Relaxed structures: Pnma TiSi(001) on Pnma Cd2GeAs4(100)

4 cells of TiSi(001) on 1 of Cd2GeAs4(100), with [1-10] along [010]; the film is strained by +1.6% and −1.5% in the plane and +0.0% along its normal. The learned potential PET-MAD placed the film on the substrate, for up to three pairs of terminations. DFT then relaxed up to 6 Å on each side of the interface, with the rest of the substrate held and the rest of the film rigid, and the same atoms of each slab alone.

The interface (56 As, 28 Cd, 14 Ge, 40 Si and 40 Ti atoms), relaxed in r2SCAN+rVV10:
178
Lattice="7.4164 0 0 0 12.7301 0 0 0 50.4" pbc="T T F"
As 1.854 12.379 7.126
Ge 5.564 5.443 7.299
As 1.857 5.374 7.412
As 3.788 8.623 7.735
As 7.34 8.62 7.732
Cd 0.331 1.641 8.027
Cd 3.379 1.635 8.032
As 3.714 4.215 8.492
As 7.415 4.215 8.492
Ge 1.857 7.505 8.699
Cd 0.101 11.1 8.767
Cd 3.604 11.102 8.769
As 5.566 0.368 8.905
As 5.563 7.472 8.92
As 1.854 0.993 10.985
Cd 0.178 4.727 11.073
Cd 3.529 4.726 11.074
As 1.855 6.883 11.087
Ge 5.564 1.029 11.208
As 3.794 10.509 11.438
As 7.333 10.507 11.439
As 0.098 2.228 12.1
As 3.61 2.228 12.1
Cd 3.898 8.021 12.441
Cd 7.226 8.021 12.441
Ge 1.854 11.678 12.351
As 5.562 5.852 12.45
As 5.562 11.749 12.603
As 1.854 5.384 14.562
Cd 0.19 1.656 14.724
Cd 3.518 1.656 14.724
As 1.854 12.217 14.715
Ge 5.562 5.313 14.814
As 3.806 8.593 15.065
As 7.318 8.593 15.065
As 0.098 4.137 15.715
As 3.61 4.137 15.715
Ge 1.854 7.417 15.966
As 5.562 0.513 16.065
Cd 3.898 11.075 16.056
Cd 7.226 11.075 16.056
As 5.562 7.346 16.218
As 1.854 0.981 18.177
Cd 0.19 4.71 18.339
Cd 3.518 4.71 18.339
As 1.854 6.878 18.33
Ge 5.562 1.052 18.429
As 3.806 10.502 18.68
As 7.318 10.502 18.68
As 0.098 2.228 19.33
As 3.61 2.228 19.33
Ge 1.854 11.678 19.581
As 5.562 5.852 19.68
Cd 3.898 8.021 19.671
Cd 7.226 8.021 19.671
As 5.562 11.749 19.834
As 1.854 5.384 21.792
As 1.854 12.217 21.945
Cd 0.19 1.656 21.954
Cd 3.518 1.656 21.954
Ge 5.562 5.313 22.044
As 3.806 8.593 22.295
As 7.318 8.593 22.295
As 0.098 4.137 22.945
As 3.61 4.137 22.945
Ge 1.854 7.417 23.196
As 5.562 0.513 23.296
Cd 3.898 11.075 23.287
Cd 7.226 11.075 23.287
As 5.562 7.346 23.449
As 1.854 0.981 25.407
Cd 0.19 4.71 25.569
Cd 3.518 4.71 25.569
As 1.854 6.878 25.561
Ge 5.562 1.052 25.66
As 3.806 10.502 25.91
As 7.318 10.502 25.91
As 0.119 2.238 26.555
As 3.598 2.246 26.556
Cd 7.144 7.96 26.726
Cd 3.979 7.991 26.76
Ge 1.858 11.676 26.803
As 5.536 5.764 26.991
As 5.559 11.732 27.07
Cd 0.537 1.607 29.091
Cd 3.545 1.737 29.182
As 2.004 12.125 29.158
As 2.032 5.324 29.32
As 7.308 8.689 29.268
Ge 5.483 5.294 29.395
As 3.933 8.589 29.452
Cd 4.399 11.152 29.972
Ge 1.85 7.602 30.219
As 0.099 4.102 30.251
As 5.779 0.92 30.419
As 3.711 4.038 30.683
As 5.78 7.398 30.707
Cd 0.166 10.913 30.811
Ti 1.759 5.57 32.228
Ti 7.207 2.394 32.315
Ti 3.617 8.838 32.258
Si 4.722 1.763 32.404
Si 6.695 4.906 32.443
Si 2.962 11.284 32.365
Si 1.141 8.097 32.472
Ti 5.388 12.041 32.469
Si 0.27 0.088 33.316
Si 2.066 3.22 33.298
Si 3.905 6.504 33.341
Si 5.818 9.677 33.317
Ti 4.549 4.03 33.388
Ti 6.4 7.176 33.373
Ti 0.914 10.352 33.525
Ti 2.736 0.749 33.553
Ti 5.617 1.248 34.786
Si 0.67 1.948 34.818
Ti 0.07 4.419 34.791
Si 2.532 5.125 34.768
Ti 1.939 7.614 34.803
Si 4.407 8.351 34.795
Ti 3.784 10.818 34.798
Si 6.273 11.505 34.847
Si 3.47 0.374 35.923
Ti 2.822 2.856 35.924
Si 5.298 3.565 35.862
Ti 4.668 6.053 35.926
Si 7.156 6.737 35.856
Ti 6.537 9.216 35.949
Si 1.61 9.923 35.903
Ti 0.984 12.418 35.956
Ti 7.355 2.395 37.247
Ti 1.798 5.565 37.232
Ti 3.655 8.743 37.243
Si 4.873 1.686 37.321
Si 6.727 4.869 37.321
Si 1.164 8.051 37.321
Si 3.019 11.234 37.321
Ti 5.504 11.932 37.263
Si 0.237 0.095 38.382
Ti 2.72 0.801 38.45
Si 2.091 3.277 38.382
Ti 4.574 3.984 38.45
Si 3.945 6.46 38.382
Ti 6.428 7.166 38.45
Si 5.8 9.642 38.382
Ti 0.866 10.349 38.45
Ti 5.61 1.267 39.747
Ti 0.048 4.449 39.747
Ti 1.902 7.632 39.747
Ti 3.756 10.814 39.747
Si 0.671 1.971 39.791
Si 2.525 5.153 39.791
Si 4.379 8.335 39.791
Si 6.233 11.518 39.791
Si 3.467 0.371 40.868
Ti 2.836 2.851 40.901
Si 5.321 3.554 40.868
Ti 4.691 6.033 40.901
Si 7.176 6.736 40.868
Ti 6.545 9.216 40.901
Si 1.613 9.919 40.868
Ti 0.982 12.398 40.901
Ti 7.381 2.376 42.202
Ti 1.819 5.559 42.202
Ti 3.673 8.741 42.202
Ti 5.527 11.924 42.202
Si 4.889 1.681 42.414
Si 6.743 4.864 42.414
Si 1.181 8.046 42.414
Si 3.035 11.229 42.414
Ti 2.559 0.891 43.253
Ti 4.413 4.074 43.253
Ti 6.267 7.256 43.253
Ti 0.705 10.439 43.253
Si 0.181 0.133 43.35
Si 2.035 3.316 43.35
Si 3.889 6.498 43.35
Si 5.743 9.681 43.35

The strained slab of Pnma TiSi(001) alone (40 Si and 40 Ti atoms), relaxed in r2SCAN+rVV10:
80
Lattice="7.4164 0 0 0 12.7301 0 0 0 24" pbc="T T F"
Si 4.814 1.737 6.459
Si 6.668 4.919 6.459
Si 1.106 8.102 6.459
Si 2.96 11.284 6.459
Ti 7.181 2.498 6.553
Ti 1.619 5.68 6.553
Ti 3.473 8.863 6.553
Ti 5.328 12.046 6.553
Si 0.22 0.117 7.403
Si 2.074 3.299 7.403
Si 3.928 6.482 7.403
Si 5.782 9.664 7.403
Ti 2.761 0.788 7.647
Ti 4.615 3.971 7.647
Ti 6.469 7.154 7.647
Ti 0.907 10.336 7.647
Ti 5.614 1.276 8.935
Ti 0.052 4.459 8.935
Ti 1.906 7.641 8.935
Ti 3.76 10.824 8.935
Si 0.686 1.973 8.951
Si 2.54 5.156 8.951
Si 4.394 8.338 8.951
Si 6.248 11.521 8.951
Si 3.455 0.388 10.054
Ti 2.825 2.873 10.069
Si 5.309 3.571 10.054
Ti 4.679 6.056 10.069
Si 7.163 6.753 10.054
Ti 6.533 9.238 10.069
Si 1.601 9.936 10.054
Ti 0.971 12.421 10.069
Ti 7.359 2.394 11.394
Ti 1.797 5.577 11.394
Ti 3.651 8.759 11.394
Ti 5.505 11.942 11.394
Si 4.872 1.696 11.469
Si 6.727 4.878 11.469
Si 1.164 8.061 11.469
Si 3.018 11.243 11.469
Si 0.237 0.104 12.53
Si 2.091 3.287 12.53
Si 3.945 6.47 12.53
Si 5.799 9.652 12.53
Ti 2.72 0.811 12.598
Ti 4.574 3.993 12.598
Ti 6.428 7.176 12.598
Ti 0.865 10.358 12.598
Ti 5.61 1.276 13.895
Si 0.671 1.98 13.939
Ti 0.048 4.459 13.895
Si 2.525 5.163 13.939
Ti 1.902 7.641 13.895
Si 4.379 8.345 13.939
Ti 3.756 10.824 13.895
Si 6.233 11.528 13.939
Si 3.467 0.381 15.016
Ti 2.836 2.86 15.049
Si 5.321 3.564 15.016
Ti 4.69 6.043 15.049
Si 7.175 6.746 15.016
Ti 6.544 9.225 15.049
Si 1.613 9.928 15.016
Ti 0.982 12.408 15.049
Ti 7.381 2.386 16.35
Ti 1.818 5.568 16.35
Ti 3.673 8.751 16.35
Ti 5.527 11.933 16.35
Si 4.889 1.691 16.562
Si 6.743 4.874 16.562
Si 1.18 8.056 16.562
Si 3.034 11.239 16.562
Ti 2.559 0.901 17.401
Ti 4.413 4.083 17.401
Ti 6.267 7.266 17.401
Ti 0.705 10.448 17.401
Si 0.181 0.143 17.499
Si 2.035 3.325 17.499
Si 3.889 6.508 17.499
Si 5.743 9.69 17.499
